Relaxed structures: P21/c Ba2TiO4(10-1) on F-43m CdSe(110)

1 cell of Ba2TiO4(10-1) on 3 of CdSe(110), with [010] along [1-1-2]; the film is strained by +0.8% and −2.2% in the plane and +0.8% along its normal. The learned potential PET-MAD placed the film on the substrate, for up to three pairs of terminations. DFT then relaxed up to 6 Å on each side of the interface, with the rest of the substrate held and the rest of the film rigid, and the same atoms of each slab alone.

The interface (24 Ba, 33 Cd, 48 O, 33 Se and 12 Ti atoms), relaxed in r2SCAN+rVV10:
150
Lattice="4.3211 6.1109 0 -8.6421 6.1109 0 0 0 56" pbc="T T F"
Se -2.155 1.693 7.496
Se -6.476 7.804 7.496
Se -2.155 7.804 7.496
Cd 0.005 0.479 8.228
Cd -4.316 6.59 8.228
Cd 0.005 6.59 8.228
Cd -2.156 3.071 9.721
Cd 2.165 3.071 9.721
Cd -2.156 9.182 9.721
Se -4.318 4.598 9.89
Se 0.003 4.598 9.89
Se -4.318 10.708 9.89
Cd 0.005 0.041 12.047
Se -2.156 1.574 11.958
Cd -4.316 6.152 12.047
Cd 0.005 6.152 12.047
Se -6.477 7.685 11.958
Se -2.156 7.685 11.958
Cd -2.16 3.055 14.152
Cd 2.16 3.055 14.152
Se -4.321 4.583 14.152
Se 0 4.583 14.152
Cd -2.16 9.166 14.152
Se -4.321 10.694 14.152
Cd 0 0 16.313
Se -2.161 1.528 16.313
Cd -4.321 6.111 16.313
Cd 0 6.111 16.313
Se -6.482 7.639 16.313
Se -2.161 7.639 16.313
Cd -2.16 3.055 18.474
Cd 2.16 3.055 18.474
Se -4.321 4.583 18.474
Se 0 4.583 18.474
Cd -2.16 9.166 18.474
Se -4.321 10.694 18.474
Cd 0 0 20.634
Se -2.16 1.528 20.634
Cd -4.321 6.111 20.634
Cd 0 6.111 20.634
Se -6.482 7.639 20.634
Se -2.161 7.639 20.634
Cd -2.16 3.055 22.795
Cd 2.16 3.055 22.795
Se -4.321 4.583 22.795
Se 0 4.583 22.795
Cd -2.16 9.166 22.795
Se -4.321 10.694 22.795
Cd 4.309 6.118 24.942
Cd -0.002 6.201 24.876
Se -6.474 7.585 24.895
Se -2.147 1.582 25.004
Cd -4.3 6.072 24.976
Se -2.179 7.661 24.97
Cd 2.087 3.059 26.991
Se -0.021 4.63 27.001
Se -4.318 10.554 26.972
Cd -2.154 3.069 27.209
Se -4.342 4.607 27.198
Cd -2.115 9.099 27.216
Cd -4.632 6.503 28.983
Cd 0.241 6.118 29.085
Se -6.838 7.844 29.197
Cd -4.255 11.908 29.195
Se -2.078 7.511 29.332
Se -2.118 1.748 29.462
O 3.075 4.504 30.461
O -2.718 10.973 30.607
O 0.173 5.225 31.241
O -4.59 6.454 31.289
Ba -3.988 8.959 31.636
Ti 1.947 4.942 31.749
Ba -2.496 5.067 31.654
Ti -5.988 5.437 31.905
Ba 0.07 1.987 32.004
Ba 0.264 7.813 32.236
O -5.124 3.999 32.604
O 2.581 6.41 32.56
O 1.962 3.676 33.094
O -7.021 6.227 33.215
O -2.041 3.26 33.424
O -1.723 6.779 33.551
O -3.711 8.963 34.402
Ba 3.768 5.396 34.752
Ba -0.12 4.937 34.878
O 1.184 7.034 34.924
Ti -2.822 7.439 34.871
Ti -2.101 2.359 35.022
Ba -5.325 4.076 35.135
Ba -6.202 7.871 35.113
O -4.034 6.21 35.279
O -0.338 2.005 35.399
O -2.798 3.379 36.347
O -7.139 5.593 36.476
O -1.98 7.872 36.45
O 2.339 3.978 36.586
O -0.117 5.28 37.529
Ba -2.897 5.572 37.842
O -5.136 7.286 37.77
Ti 1.617 4.941 37.947
Ba -3.785 9.367 37.912
Ba -0.315 2.33 38.074
Ti -6.282 5.944 38.051
Ba 0.121 8.014 38.143
O 2.472 6.487 38.23
O -5.418 4.386 38.453
O -7.411 6.327 39.416
O -2.323 3.572 39.547
O 1.551 4 39.514
O -1.996 7.343 39.647
O -3.983 9.298 40.6
O 1.071 7.195 40.832
Ba 3.43 5.663 40.913
Ba -0.461 5.241 40.981
Ti -3.132 7.734 41.006
Ti -2.389 2.627 41.112
Ba -5.628 4.312 41.145
Ba -6.517 8.108 41.216
O -4.286 6.398 41.286
O -0.654 2.281 41.524
O -3.097 3.59 42.479
O -7.438 5.805 42.608
O -2.279 8.084 42.582
O 2.04 4.19 42.717
O -0.464 5.508 43.59
Ti 1.272 5.194 44.021
Ba -3.188 5.782 44.006
O -5.466 7.505 43.975
Ba -4.082 9.58 44.063
Ba -0.695 2.64 44.203
Ti -6.611 6.159 44.204
O 2.111 6.738 44.391
Ba -0.249 8.222 44.397
O -5.697 4.652 44.69
O -7.824 6.591 45.493
O -2.714 3.672 45.595
O 1.313 4.267 45.57
O -2.534 7.57 45.894
O -4.472 9.711 46.703
Ba 2.991 5.945 46.8
Ba -6.905 8.409 47.078
Ti -2.466 2.952 47.254
O 0.78 7.578 47.268
Ti -3.584 8.229 47.258
O -0.77 2.338 47.367
Ba -5.335 4.549 47.483
O -4.855 7.019 47.743
Ba -1.253 6.297 48.024
O -2.92 4.288 48.364
O -2.333 8.563 48.5

The strained slab of P21/c Ba2TiO4(10-1) alone (24 Ba, 48 O and 12 Ti atoms), relaxed in r2SCAN+rVV10:
84
Lattice="4.3211 6.1109 0 -8.6421 6.1109 0 0 0 32" pbc="T T F"
O -7.09 5.092 7.041
O 2.131 3.285 7.125
Ba 0.493 1.264 7.514
O -4.588 6.66 7.808
Ba -4.112 9.135 8.083
O -0.009 5.217 8.185
O 2.755 6.104 8.233
Ti 1.691 4.612 8.254
Ti -5.846 5.435 8.289
Ba -2.526 5.276 8.489
Ba 0.563 7.727 8.717
O -4.946 3.961 8.85
O -6.9 6.1 9.645
O 1.979 3.878 9.903
O -2.082 3.292 9.951
O -1.575 7.09 10.028
O -3.713 9.03 10.847
Ba 3.801 5.446 11.145
O 1.443 6.943 11.136
Ba -0.043 4.906 11.316
Ti -2.791 7.524 11.315
Ti -2.031 2.373 11.502
Ba -5.321 4.098 11.487
O -3.933 6.173 11.525
Ba -6.214 7.887 11.528
O -0.288 2.063 11.926
O -2.793 3.373 12.811
O -7.134 5.588 12.94
O -1.975 7.867 12.914
O 2.343 3.973 13.05
O -0.113 5.275 13.993
O -5.132 7.281 14.234
Ba -2.892 5.567 14.306
Ti 1.622 4.936 14.412
Ba -3.78 9.361 14.376
Ba -0.31 2.325 14.538
Ti -6.277 5.939 14.515
Ba 0.126 8.008 14.607
O 2.477 6.482 14.694
O -5.413 4.381 14.918
O -7.407 6.322 15.88
O -2.318 3.567 16.011
O 1.555 3.995 15.979
O -1.991 7.338 16.111
O -3.978 9.293 17.064
O 1.076 7.19 17.296
Ba -0.457 5.236 17.445
Ba 3.435 5.658 17.377
Ti -3.128 7.729 17.47
Ti -2.384 2.622 17.576
Ba -5.623 4.307 17.609
Ba -6.513 8.103 17.68
O -4.281 6.393 17.75
O -0.649 2.276 17.988
O -3.092 3.585 18.943
O -2.274 8.078 19.046
O -7.433 5.8 19.072
O 2.044 4.185 19.181
O -0.459 5.503 20.054
O -5.462 7.5 20.439
Ti 1.277 5.189 20.485
Ba -3.183 5.777 20.47
Ba -4.077 9.575 20.527
Ba -0.69 2.635 20.667
Ti -6.606 6.154 20.668
O 2.115 6.733 20.855
Ba -0.245 8.217 20.861
O -5.692 4.647 21.154
O 1.317 4.262 22.034
O -7.819 6.586 21.957
O -2.709 3.667 22.059
O -2.529 7.565 22.358
O -4.467 9.706 23.166
Ba 2.996 5.94 23.264
Ba -6.9 8.403 23.542
Ti -2.461 2.947 23.718
O 0.785 7.573 23.732
Ti -3.579 8.224 23.722
O -0.765 2.333 23.831
Ba -5.33 4.544 23.947
O -4.851 7.014 24.207
Ba -1.249 6.292 24.488
O -2.916 4.283 24.828
O -2.329 8.558 24.964
